Relaxed structures: Fddd TiSi2(010) on Im-3m W(110)

4 cells of TiSi2(010) on 11 of W(110), with [30-1] along [1-15]; the film is strained by −0.2% and −4.3% in the plane and +0.6% along its normal. The learned potential PET-MAD placed the film on the substrate, for up to three pairs of terminations. DFT then relaxed up to 6 Å on each side of the interface, with the rest of the substrate held and the rest of the film rigid, and the same atoms of each slab alone.

The interface (48 Si, 24 Ti and 66 W atoms), relaxed in r2SCAN+rVV10:
138
Lattice="-2.7356 -7.7376 0 9.1188 -2.5792 0 0 0 38.4" pbc="T T F"
W 1.825 -9.024 7.037
W 4.56 -9.024 7.037
W -1.823 -6.445 7.037
W 0.913 -6.445 7.037
W 3.648 -6.445 7.037
W 6.384 -6.445 7.037
W 0.001 -3.866 7.037
W 2.736 -3.866 7.037
W 5.472 -3.866 7.037
W 8.208 -3.866 7.037
W 1.825 -1.287 7.037
W -2.734 -7.736 9.188
W 0.001 -7.736 9.188
W 2.737 -7.736 9.188
W 5.472 -7.736 9.188
W -0.911 -5.157 9.188
W 1.825 -5.157 9.188
W 4.561 -5.157 9.188
W 7.296 -5.157 9.188
W 0.913 -2.578 9.188
W 3.649 -2.578 9.188
W 6.384 -2.578 9.188
W 4.559 -9.027 11.416
W -1.824 -6.448 11.416
W 0.912 -6.448 11.416
W 3.647 -6.448 11.416
W 6.383 -6.448 11.416
W 0 -3.869 11.416
W 2.736 -3.869 11.416
W 5.471 -3.869 11.416
W 8.207 -3.869 11.416
W 1.824 -1.29 11.416
W 4.559 -1.29 11.416
W 1.824 -5.159 13.649
W 0.908 -2.58 13.648
W 9.113 -2.579 13.649
W -0.004 -7.736 13.652
W 2.73 -7.733 13.657
W 5.46 -7.735 13.652
W -0.916 -5.157 13.653
W 4.557 -5.161 13.654
W 7.288 -5.16 13.652
W 3.647 -2.572 13.653
W 6.375 -2.577 13.654
W 1.815 -9.01 15.906
W 4.535 -9.03 15.877
W 0.901 -6.453 15.881
W 3.64 -6.453 15.915
W -1.842 -6.428 15.862
W 6.371 -6.444 15.898
W -0.001 -3.864 15.882
W 2.737 -3.858 15.868
W 5.459 -3.868 15.876
W 8.206 -3.875 15.867
W 1.817 -1.292 15.877
W 1.861 -5.127 18.048
W 5.404 -7.781 18.115
W -0.049 -7.708 18.074
W 7.324 -5.151 18.109
W -0.951 -5.15 18.115
W 4.597 -5.121 18.118
W 0.928 -2.585 18.146
W 3.633 -2.557 18.129
W 6.374 -2.628 18.089
W 9.078 -2.582 18.052
W 2.727 -7.734 18.229
Si 0.927 -6.316 19.921
Si 6.464 -6.689 20.036
Si -1.719 -6.641 20.142
Si 2.398 -3.762 20.096
Si 5.094 -1.874 20.142
Si 0.217 -1.358 20.206
Si 5.999 -4.248 20.31
Ti 4.834 -9.704 20.513
Ti 3.993 -6.051 20.512
Ti -0.2 -3.987 20.561
Ti 2.779 -1.111 20.647
Si 2.124 -7.367 21.557
Si 7.834 -4.374 21.938
Si 4.006 -3.731 21.955
Si -0.204 -6.407 22.071
Si 4.472 -7.895 22.261
Ti 6.193 -6.112 22.538
Ti 1.707 -4.882 22.493
Ti 0.7 -0.273 22.521
Ti 5.244 -1.701 22.693
Si -0.63 -4.179 23.3
Si 7.558 -2.289 23.431
Si 2.933 -1.054 23.36
Si 3.885 -5.627 23.486
Si 1.148 -2.623 23.848
Si 6.619 -8.349 23.858
Si 5.721 -3.921 23.932
Si 2.029 -7.168 24
Ti -0.243 -6.486 24.708
Ti 8.003 -4.556 24.676
Ti 3.414 -3.28 24.673
Ti 4.333 -7.786 24.796
Si 6.159 -6.17 25.395
Si 1.599 -4.88 25.395
Si 5.247 -1.656 25.395
Si 0.688 -0.367 25.395
Si 3.878 -5.526 26.057
Si -0.681 -4.236 26.057
Si 7.526 -2.302 26.057
Si 2.967 -1.012 26.057
Ti 6.611 -8.425 26.725
Ti 2.051 -7.135 26.725
Ti 5.699 -3.911 26.725
Ti 1.139 -2.622 26.725
Si 4.331 -7.78 27.491
Si -0.228 -6.49 27.491
Si 7.979 -4.556 27.491
Si 3.42 -3.267 27.491
Si 6.157 -6.176 28.017
Si 1.598 -4.887 28.017
Si 5.245 -1.663 28.017
Si 0.686 -0.373 28.017
Ti 3.886 -5.527 28.831
Ti -0.673 -4.237 28.831
Ti 7.534 -2.303 28.831
Ti 2.975 -1.013 28.831
Si 6.618 -8.399 29.568
Si 2.059 -7.109 29.568
Si 5.706 -3.885 29.568
Si 1.147 -2.595 29.568
Si 4.367 -7.862 29.99
Si -0.193 -6.573 29.99
Si 8.014 -4.638 29.99
Si 3.455 -3.349 29.99
Ti 6.073 -6.126 30.849
Ti 1.514 -4.836 30.849
Ti 5.161 -1.612 30.849
Ti 0.602 -0.323 30.849
Si 3.487 -6.338 31.492
Si -1.072 -5.048 31.492
Si 7.134 -3.114 31.492
Si 2.575 -1.824 31.492

The strained slab of Fddd TiSi2(010) alone (48 Si and 24 Ti atoms), relaxed in r2SCAN+rVV10:
72
Lattice="-2.7356 -7.7376 0 9.1188 -2.5792 0 0 0 25.6" pbc="T T F"
Si 1.099 -5.87 7.018
Si 0.129 -1.425 6.995
Si 5.956 -6.392 7.061
Si 4.999 -1.959 7.083
Ti 3.718 -5.464 7.704
Ti -0.719 -4.157 7.667
Ti 7.465 -2.266 7.684
Ti 2.822 -0.884 7.692
Si 5.683 -3.972 8.333
Si 6.621 -8.412 8.368
Si 2.094 -7.238 8.556
Si 1.202 -2.671 8.579
Si 4.373 -7.709 8.896
Si 3.47 -3.179 8.931
Si -0.271 -6.412 9.04
Si 7.912 -4.491 9.011
Ti 6.164 -6.132 9.739
Ti 1.606 -4.846 9.677
Ti 5.267 -1.614 9.742
Ti 0.682 -0.337 9.66
Si 3.87 -5.502 10.483
Si -0.677 -4.208 10.502
Si 7.533 -2.281 10.497
Si 2.956 -0.977 10.493
Si 6.618 -8.402 10.998
Si 5.694 -3.885 11.005
Si 2.044 -7.103 11.056
Si 1.137 -2.588 11.061
Ti 4.335 -7.751 11.787
Ti -0.231 -6.461 11.817
Ti 7.976 -4.529 11.804
Ti 3.419 -3.234 11.792
Si 6.154 -6.139 12.491
Si 1.594 -4.85 12.491
Si 5.242 -1.626 12.491
Si 0.682 -0.336 12.491
Si 3.873 -5.495 13.153
Si -0.686 -4.205 13.153
Si 7.521 -2.271 13.153
Si 2.961 -0.981 13.153
Ti 6.606 -8.394 13.821
Ti 2.046 -7.105 13.821
Ti 5.694 -3.881 13.821
Ti 1.134 -2.591 13.821
Si 4.326 -7.75 14.588
Si -0.233 -6.46 14.588
Si 7.974 -4.526 14.588
Si 3.414 -3.236 14.588
Si 6.152 -6.146 15.113
Si 1.592 -4.856 15.113
Si 5.24 -1.632 15.113
Si 0.68 -0.343 15.113
Ti 3.881 -5.496 15.928
Ti -0.678 -4.207 15.928
Ti 7.529 -2.272 15.928
Ti 2.969 -0.983 15.928
Si 6.613 -8.368 16.665
Si 2.054 -7.078 16.665
Si 5.701 -3.855 16.665
Si 1.142 -2.565 16.665
Si 4.362 -7.832 17.087
Si -0.198 -6.542 17.087
Si 8.009 -4.608 17.087
Si 3.45 -3.318 17.087
Ti 6.068 -6.095 17.946
Ti 1.509 -4.806 17.946
Ti 5.156 -1.582 17.946
Ti 0.597 -0.292 17.946
Si 3.482 -6.307 18.589
Si -1.078 -5.018 18.589
Si 7.129 -3.083 18.589
Si 2.57 -1.794 18.589
